Relaxed structures: C2/c Pd5B2(11-1) on Pm-3m BaSnO3(110)

1 cell of Pd5B2(11-1) on 2 of BaSnO3(110), with [011] along [1-11]; the film is strained by +4.1% and −3.7% in the plane and +0.3% along its normal. The learned potential PET-MAD placed the film on the substrate, for up to three pairs of terminations. DFT then relaxed up to 6 Å on each side of the interface, with the rest of the substrate held and the rest of the film rigid, and the same atoms of each slab alone.

The interface (16 B, 14 Ba, 42 O, 40 Pd and 14 Sn atoms), relaxed in r2SCAN+rVV10:
126
Lattice="4.1233 5.8312 0 -4.1233 5.8312 0 0 0 48" pbc="T T F"
O -2.061 4.471 6.68
O 2.063 4.471 6.68
Ba 0.001 5.684 7.689
Ba 0.001 11.515 7.689
O 0.001 2.621 7.832
O 0.001 8.452 7.832
Sn -2.06 2.974 7.929
Sn 2.063 2.974 7.929
O -2.061 7.136 9.128
O 2.062 7.136 9.128
O -2.065 4.23 9.501
O 2.058 4.23 9.501
O -0.001 0.017 10.759
Ba -0.003 2.889 10.81
Sn -2.062 5.826 10.764
O -0.001 5.848 10.759
Sn 2.061 5.826 10.764
Ba -0.002 8.72 10.81
O -2.062 4.373 12.232
O 2.062 4.373 12.232
O -2.062 7.289 12.232
O 2.062 7.289 12.232
Ba 0 0 13.69
Sn -2.062 2.916 13.69
O 0 2.916 13.69
Sn 2.062 2.916 13.69
Ba 0 5.831 13.69
O 0 8.747 13.69
O -2.062 4.373 15.148
O 2.062 4.373 15.148
O -2.062 7.289 15.148
O 2.062 7.289 15.148
O 0 0 16.606
Ba 0 2.916 16.606
Sn -2.062 5.831 16.606
O 0 5.831 16.606
Sn 2.062 5.831 16.606
Ba 0 8.747 16.606
O -2.062 4.373 18.064
O 2.062 4.373 18.064
O -2.062 7.289 18.064
O 2.062 7.289 18.064
Ba 0 0 19.521
Sn -2.062 2.916 19.521
O 0 2.916 19.521
Sn 2.062 2.916 19.521
Ba 0 5.831 19.521
O 0 8.747 19.521
O -2.062 4.373 20.979
O 2.062 4.373 20.979
O -2.062 7.289 20.979
O 2.062 7.289 20.979
O -0.013 0.061 22.43
Ba -0.017 2.912 22.409
Sn -2.061 5.827 22.413
Ba -0.004 8.721 22.404
O 0.009 5.768 22.47
Sn 2.061 5.822 22.464
O -2.225 4.317 23.751
O -1.979 7.217 23.928
O 2.178 4.344 23.975
O 1.993 7.228 23.988
O -0.09 2.903 25.159
Sn -2.082 3.056 25.309
Ba -4.072 5.9 25.3
Sn -2.041 8.676 25.376
Ba 0.052 5.806 25.464
O 0.088 8.556 25.643
O -2.071 4.72 26.5
O 2.286 5.007 26.897
Pd 1.543 2.905 27.897
Pd -1.192 3.561 28.143
B 2.367 5.15 28.195
Pd 0.303 8.192 28.226
Pd -3.356 5.212 28.628
B 0.595 1.437 28.817
Pd 2.714 6.92 29.167
Pd 0.491 5.397 29.38
B -1.517 4.798 29.768
Pd -1.66 6.995 29.924
Pd 2.828 4.068 30.132
B 0.484 7.421 30.078
Pd 0.262 2.845 30.414
Pd 1.561 9.12 30.728
Pd -3.763 5.972 31.337
Pd 1.669 6.43 31.682
Pd -0.886 5.216 31.863
B -2.672 7.744 31.926
Pd -0.495 8.072 32.164
B -0.639 10.244 32.259
Pd 1.495 3.877 32.713
Pd -0.746 2.353 32.942
B 1.386 7.612 33.386
Pd 1.224 9.837 33.475
B -0.712 4.31 33.748
Pd -2.49 6.801 33.794
Pd 3.162 5.636 33.992
Pd 0.326 6.081 34.318
Pd -0.805 8.716 34.935
Pd 0.478 3.33 35.256
Pd 2.009 8.001 35.456
B 0.234 10.486 35.496
Pd -1.704 4.966 35.779
B -1.87 7.186 35.864
Pd 0.259 0.772 36.332
Pd 2.165 5.064 36.5
B 0.121 4.55 36.95
Pd 0.033 6.791 37.062
B 2.256 7.005 37.305
Pd 0.408 9.555 37.425
Pd -2.192 8.323 37.639
Pd -0.878 2.974 37.911
Pd -1.967 5.589 38.501
Pd 3.462 6.082 38.827
Pd 0.861 4.954 38.924
B -0.973 7.366 39.166
Pd 1.256 7.745 39.447
B 1.212 9.866 39.512
Pd -0.952 9.334 39.925
Pd 1.064 1.89 40.319
B -0.977 1.469 40.452
B 1.138 3.919 40.649
Pd -1.014 3.57 40.717
Pd -0.673 6.328 40.883
Pd -3.302 5.183 41.11
Pd 2.074 5.722 41.353

The strained slab of C2/c Pd5B2(11-1) alone (16 B and 40 Pd atoms), relaxed in r2SCAN+rVV10:
56
Lattice="4.1233 5.8312 0 -4.1233 5.8312 0 0 0 26.88" pbc="T T F"
Pd 1.588 3.179 6.71
Pd -1.298 3.721 6.962
Pd 0.216 8.389 7.168
B 2.533 4.99 7.375
Pd -3.561 5.311 7.378
B 0.522 1.59 7.598
Pd 2.604 7.013 7.731
Pd 0.494 5.411 8.13
B -1.625 4.871 8.575
Pd -1.723 6.996 8.628
B 0.481 7.385 8.904
Pd -1.315 9.796 9.118
Pd 0.185 2.83 9.226
Pd 1.52 9.141 9.553
Pd -3.734 5.951 10.168
Pd 1.711 6.425 10.429
Pd -0.883 5.222 10.638
B -2.714 7.742 10.732
Pd -0.504 7.975 11
B -0.62 10.21 11.116
Pd 1.472 3.861 11.536
Pd -0.746 2.324 11.761
B 1.391 7.578 12.196
Pd 1.229 9.803 12.284
B -0.707 4.276 12.558
Pd -2.485 6.767 12.603
Pd 3.167 5.602 12.801
Pd 0.331 6.047 13.128
Pd -0.8 8.682 13.745
Pd 0.483 3.296 14.066
Pd 2.014 7.967 14.265
B 0.24 10.452 14.306
Pd -1.699 4.932 14.588
B -1.865 7.152 14.674
Pd 0.265 0.738 15.141
Pd 2.17 5.03 15.309
B 0.126 4.516 15.76
Pd 0.038 6.757 15.871
B 2.262 6.971 16.115
Pd 0.413 9.521 16.235
Pd -2.187 8.289 16.448
Pd -0.873 2.941 16.72
Pd -1.962 5.555 17.311
Pd 3.468 6.048 17.636
Pd 0.866 4.92 17.734
B -0.968 7.332 17.976
Pd 1.261 7.711 18.257
B 1.218 9.832 18.322
Pd -0.947 9.3 18.735
Pd 1.07 1.856 19.129
B -0.972 1.435 19.261
Pd -1.009 3.536 19.526
B 1.143 3.885 19.459
Pd -0.667 6.294 19.692
Pd -3.297 5.15 19.92
Pd 2.08 5.688 20.163
